Relaxed crystal structures

Ba2Y(BO3)2Cl (P21/m), relaxed in r2SCAN:
{"group": "P2_1/m", "cell": {"a": 6.436, "b": 5.308, "c": 11.31, "beta": 96.08}, "sites": [["Ba", "2e", 0.0923, 0.25, 0.2061], ["Ba", "2e", 0.3428, 0.25, 0.5751], ["Y", "2e", 0.3471, 0.25, 0.9131], ["B", "2e", 0.6237, 0.25, 0.2746], ["B", "2e", 0.7895, 0.25, 0.9269], ["O", "2e", 0.4758, 0.25, 0.3535], ["O", "2e", 0.9924, 0.25, 0.9059], ["O", "4f", 0.2913, 0.5278, 0.7624], ["O", "4f", 0.3247, 0.5303, 0.0656], ["Cl", "2e", 0.8509, 0.25, 0.5862]]}

Ba2TmBiO6 (R-3), relaxed in r2SCAN:
{"group": "R-3", "cell": {"a": 6.043, "c": 14.738}, "sites": [["Ba", "6c", 0, 0, 0.2502], ["Tm", "3a", 0, 0, 0], ["Bi", "3b", 0, 0, 0.5], ["O", "18f", 0.0075, 0.4692, 0.2484]]}

NaBa3VO6 (R-3c), relaxed in r2SCAN:
{"group": "R-3c", "cell": {"a": 10.068, "c": 11.753}, "sites": [["Na", "6a", 0, 0, 0.25], ["Ba", "18e", 0.3573, 0, 0.25], ["V", "6b", 0, 0, 0], ["O", "36f", 0.0168, 0.1622, 0.4049]]}
